Relaxed point defects in BaSm5Al3Si9ON20 (P1)

Each is one defect in a periodic cell, named by the atoms that it adds and removes. Nearby atoms may have rearranged, and its site needn't be the most stable one. Unless it was free, the lattice is the bulk crystal's, which may come from another functional.

One interstitial Au atom (Al6AuBa2N40O2Si18Sm10, charge -2, atomic moments summing to 0.5 μB), relaxed in HSE06:
79
Lattice="0.0232 4.7631 -8.2443 6.0986 -9.5139 -0.0011 -6.1661 -4.7451 -8.2446" pbc="T T T"
N -1.516 -6.669 -14.965
N -4.709 -2.855 -14.74
Si -0.135 -6.287 -14.105
Sm -3.017 -4.711 -13.672
N -0.479 -4.623 -13.727
Al -4.533 -1.893 -13.189
Si -1.491 -1.821 -13.214
N -4.58 -0.052 -13.026
Si -0.039 -8.984 -12.717
N -0.097 -7.179 -12.553
N -2.905 -2.44 -12.526
N -2.957 -7.186 -12.198
N 0.012 -2.427 -12.207
Si -0.04 -4.212 -12.108
N -4.579 -4.746 -11.778
N 1.5 -4.77 -11.696
Al 1.6 -6.612 -11.637
Si -1.541 -6.61 -11.424
N -1.365 -4.91 -11.278
N -0.512 -9.445 -11.103
Sm -3.025 0.01 -11.079
Si -0.138 -11.091 -10.674
Si 0.056 -1.63 -10.609
Sm 3.053 -3.573 -10.294
Sm -3.066 -3.509 -10.239
N 1.455 -7.629 -10.105
N -1.425 1.808 -10.134
N 1.42 -10.936 -9.976
N -1.503 -1.715 -10.007
N -1.412 -7.34 -9.875
Si -0.048 -8.348 -9.807
Si 0.13 1.15 -9.786
N 1.315 -2.078 -9.52
Ba 5.497 -5.54 -8.359
Al -1.611 -10.531 -8.269
N -0.018 -9.27 -8.269
Sm 2.884 -7.288 -8.31
O 2.944 -4.801 -8.303
Al -1.553 -1.121 -8.3
N 0.068 0.178 -8.264
Si 1.588 -10.451 -8.246
Sm -3.111 -6.972 -8.199
O -2.519 -4.824 -8.246
Au -5.076 -3.353 -8.223
Si 1.574 -0.956 -8.208
Ba -0.028 -4.739 -8.131
N -3.046 -0.069 -8.139
N -1.185 -2.285 -6.933
Si -0.041 -8.293 -6.754
Si -0.017 1.106 -6.721
N 4.65 -7.463 -6.555
N -1.267 -7.121 -6.596
N 1.567 -1.64 -6.625
N 1.413 -10.955 -6.528
N 1.513 -7.686 -6.501
Sm -3.076 -3.525 -6.263
Sm 3.105 -3.563 -6.245
Si 0.005 -1.7 -5.913
Sm 3.066 -9.457 -5.541
N -0.409 -0.064 -5.493
N 4.872 -4.936 -5.402
N 1.288 -4.804 -5.427
Al 1.579 -6.58 -5.056
Si 4.592 -6.594 -5.06
N -1.478 -4.879 -4.793
Si 0.065 -4.258 -4.422
N 0.008 -2.477 -4.295
N 3.169 -6.904 -4.172
N -2.898 -2.218 -4.182
N 6.027 -7.238 -3.991
Si -0.002 0.47 -3.863
Si -1.49 -1.938 -3.3
Al 1.618 -1.812 -3.244
N -1.26 -0.256 -2.944
N 0.513 -4.76 -2.791
Sm 3.169 -4.716 -2.613
N 1.331 -2.457 -1.554
N 4.669 -6.766 -1.539
N 2.984 -4.809 -0.181

One interstitial Au atom (Al6AuBa2N40O2Si18Sm10, charge -3), relaxed in HSE06:
79
Lattice="0.0232 4.7631 -8.2443 6.0986 -9.5139 -0.0011 -6.1661 -4.7451 -8.2446" pbc="T T T"
N -1.648 -6.564 -15.007
N -4.694 -3.017 -14.704
Si -0.186 -6.353 -14.217
N -0.329 -4.672 -13.773
Sm -3.057 -4.772 -13.684
N -4.728 -0.101 -13.413
Al -4.588 -1.924 -13.262
Si -1.562 -1.79 -13.147
Si -0.007 -9 -12.661
N -0.132 -7.2 -12.608
N -2.994 -2.355 -12.452
N -3.051 -7.055 -12.339
N -0.058 -2.429 -12.197
Si -0.015 -4.225 -12.141
N -4.646 -4.726 -11.723
N 1.526 -4.718 -11.708
Si -1.59 -6.652 -11.555
Al 1.549 -6.539 -11.586
N -1.335 -4.958 -11.324
N 0.265 -9.442 -11.007
Sm -3.169 0.006 -11.048
Si -0.06 -11.088 -10.616
Si 0.032 -1.591 -10.613
Sm -2.876 -3.438 -10.275
Sm 3.033 -3.614 -10.18
N -1.524 1.761 -10.17
N -1.56 -7.57 -10.134
N -1.536 -1.584 -10.047
N 1.324 -7.275 -9.921
Si -0.038 -8.272 -9.751
N -4.728 -1.937 -9.789
Si 0.049 1.213 -9.742
N 1.221 -2.098 -9.51
Ba -5.441 -4.44 -8.984
Al -1.675 -10.396 -8.321
N -0.325 -9.066 -8.265
Sm 2.961 -7.143 -8.304
O -2.904 -4.944 -8.304
O 2.386 -4.705 -8.309
Al -1.598 -1.166 -8.273
Sm -3.102 -7.21 -8.228
Si -4.041 -1.573 -8.225
Si 1.482 -0.964 -8.222
N -0.015 0.203 -8.248
N 2.986 -9.609 -8.08
Ba -0.091 -4.858 -8.038
Au 4.977 -5.388 -7.262
N -1.114 -2.389 -6.969
Si -0.095 -8.258 -6.784
N 1.256 -11.442 -6.736
Si -0.067 1.088 -6.695
N 1.448 -7.59 -6.559
N 1.547 -1.616 -6.623
N -1.369 -7.126 -6.5
N 4.588 -7.523 -6.336
Sm 3.057 -3.556 -6.29
Sm -3.092 -3.537 -6.331
Si -0.008 -1.737 -5.913
Sm 2.962 -9.358 -5.546
N -0.474 -0.119 -5.501
N 1.281 -4.793 -5.32
Al 1.507 -6.591 -5.052
Si 4.501 -6.66 -4.824
N -1.523 -4.853 -4.72
N 4.603 -4.933 -4.732
Si 0.024 -4.24 -4.362
N -0.043 -2.469 -4.278
N -2.984 -2.234 -4.175
N 3.019 -7.059 -4.113
N 6.005 -7.254 -3.944
Si -0.06 0.451 -3.899
Si -1.564 -1.936 -3.287
Al 1.562 -1.804 -3.268
N 4.798 -9.764 -2.943
Sm 3.046 -4.748 -2.767
N 0.506 -4.714 -2.741
N 4.618 -6.578 -1.646
N 1.263 -2.393 -1.554
N 2.853 -4.822 -0.261

One interstitial Au atom (Al6AuBa2N40O2Si18Sm10, charge +3), relaxed in HSE06:
79
Lattice="0.0232 4.7631 -8.2443 6.0986 -9.5139 -0.0011 -6.1661 -4.7451 -8.2446" pbc="T T T"
N -1.365 -6.986 -15.314
N -4.586 -3.02 -14.739
Si -0.174 -6.431 -14.267
N -0.543 -4.761 -13.858
Sm -3.152 -4.707 -13.682
N -4.889 -0.104 -13.679
Al -4.564 -1.885 -13.324
Si -1.549 -1.82 -13.19
Si -0.017 -9.002 -12.718
N -0.15 -7.224 -12.65
N -2.997 -2.289 -12.446
N -3.069 -7.125 -12.316
Si -0.215 -4.272 -12.219
N -0.084 -2.496 -12.228
Al 1.518 -6.677 -11.792
N 1.336 -4.829 -11.781
N -4.61 -4.727 -11.737
Si -1.619 -6.68 -11.553
N -1.481 -4.985 -11.353
N 0.519 -9.366 -11.062
Sm -2.972 -0.117 -10.978
Si 0.056 -11.035 -10.669
Si 0.009 -1.74 -10.602
Sm -3.075 -3.59 -10.268
N -1.513 -7.619 -10.115
N -1.486 1.78 -10.092
N 1.352 -7.094 -9.971
N -1.529 -1.813 -9.945
Si 0.019 -8.25 -9.801
Au 1.469 -4.945 -9.748
Si 0.077 1.155 -9.721
N 1.349 -2.254 -9.583
N -4.821 -2.002 -9.581
Al -1.639 -10.47 -8.365
N 2.925 -0.12 -8.379
N -0.002 -9.231 -8.314
Al -1.576 -1.063 -8.296
N -3.148 -0.083 -8.294
Si 1.481 -10.458 -8.223
Sm -3.129 -7.165 -8.249
Sm 3.069 -7.22 -8.198
Ba -5.976 -4.853 -8.182
O -3.166 -4.764 -8.218
Si 1.521 -1.048 -8.193
N 0.025 0.139 -8.242
O 2.493 -4.936 -7.998
Ba -0.344 -4.696 -7.483
Si -0.063 -8.311 -6.772
N -1.379 -2.159 -6.849
N 1.397 -11.187 -6.659
Si 0.023 1.143 -6.743
N -1.32 -7.151 -6.57
N 4.888 -7.164 -6.637
N 1.442 -1.738 -6.619
N 1.502 -7.764 -6.505
Sm 3.033 -3.556 -6.191
Sm -3.176 -3.518 -6.181
Si -0.105 -1.661 -5.866
Sm 3.052 -9.533 -5.575
N -0.474 0.013 -5.486
N 1.361 -4.867 -5.169
Al 1.553 -6.688 -5.048
Si 4.629 -6.587 -5.014
N -1.473 -4.864 -4.808
N 4.605 -4.89 -4.804
N 3.184 -7.202 -4.334
Si 0.056 -4.273 -4.295
N -0.056 -2.474 -4.253
N -2.939 -2.243 -4.144
N 6.074 -7.206 -3.973
Si -0.008 0.498 -3.865
Si -1.529 -1.938 -3.224
Al 1.541 -1.791 -3.245
N 4.856 -9.755 -2.896
Sm 3.021 -4.609 -2.822
N 0.429 -4.828 -2.675
Sm 3.428 -8.009 -2.291
N 4.647 -6.235 -1.854
N 1.302 -2.474 -1.557

One interstitial Au atom (Al6AuBa2N40O2Si18Sm10, charge +2, atomic moments summing to 0.8 μB), loosely relaxed in HSE06:
79
Lattice="0.0232 4.7631 -8.2443 6.0986 -9.5139 -0.0011 -6.1661 -4.7451 -8.2446" pbc="T T T"
Ba -5.736 -0.425 -16.065
N -1.335 -7.056 -15.404
N -4.658 -2.921 -14.808
Si -0.176 -6.472 -14.265
N -0.616 -4.803 -13.864
Sm -3.182 -4.64 -13.738
N -4.818 -0.086 -13.579
Al -4.59 -1.899 -13.291
Si -1.598 -1.81 -13.234
Si 0 -8.988 -12.664
N -0.131 -7.202 -12.608
N -3.024 -2.365 -12.496
N -3.032 -7.06 -12.311
N -0.151 -2.462 -12.271
Si -0.194 -4.254 -12.234
N 1.419 -4.683 -11.92
N -4.607 -4.715 -11.816
Si -1.577 -6.656 -11.526
Al 1.557 -6.481 -11.538
N -1.373 -4.969 -11.232
N 0.454 -9.456 -11.034
Sm -3.075 0.023 -11.037
Si -0.061 -11.079 -10.685
Si -0.134 -1.653 -10.639
Sm -3.148 -3.562 -10.306
N -1.518 -7.661 -10.121
N -1.49 1.792 -10.1
N -1.685 -1.704 -10.038
Si 0.047 -8.278 -9.793
N 1.267 -7.118 -9.85
Si 0.073 1.162 -9.774
N 1.071 -11.66 -9.541
N 1.012 -2.218 -9.425
Al -1.683 -10.426 -8.375
N 2.843 -9.63 -8.366
N 2.877 -0.103 -8.385
N -0.083 -9.295 -8.318
Sm 2.981 -7.199 -8.264
Sm -3.045 -7.146 -8.288
Ba 0.139 -4.708 -8.309
Al -1.653 -1.034 -8.349
N -0.022 0.174 -8.273
Si 1.399 -10.531 -8.239
O -3.171 -4.784 -8.243
Si 1.446 -1.006 -8.193
O 2.989 -4.842 -8.077
N -1.351 -2.161 -6.945
Si -0.137 -8.348 -6.8
Si -0.033 1.153 -6.765
N 1.382 -11.231 -6.667
N 4.87 -7.141 -6.657
N 1.413 -7.764 -6.601
N -1.383 -7.187 -6.596
N 1.453 -1.672 -6.607
Sm -3.034 -3.535 -6.201
Sm 3.026 -3.54 -6.107
Si -0.119 -1.663 -5.915
Sm 2.963 -9.528 -5.57
N -0.509 0.011 -5.51
N 1.282 -4.85 -5.334
Al 1.478 -6.654 -5.195
Si 4.615 -6.6 -5.031
N -1.547 -4.867 -4.798
N 4.621 -4.9 -4.793
N 3.141 -7.302 -4.54
Si 0.007 -4.27 -4.403
N -0.079 -2.476 -4.305
N 3.122 -11.727 -4.09
N 6.035 -7.225 -3.993
Si -0.025 0.49 -3.896
Al 1.538 -1.773 -3.286
Si -1.526 -1.935 -3.234
N 0.412 -4.798 -2.763
Sm 3.011 -4.555 -2.755
N -1.144 -0.285 -2.843
Au 2.307 -7.565 -2.706
N 4.498 -6.307 -1.865
N 1.339 -2.506 -1.611
Sm 4.267 -8.495 -1.117
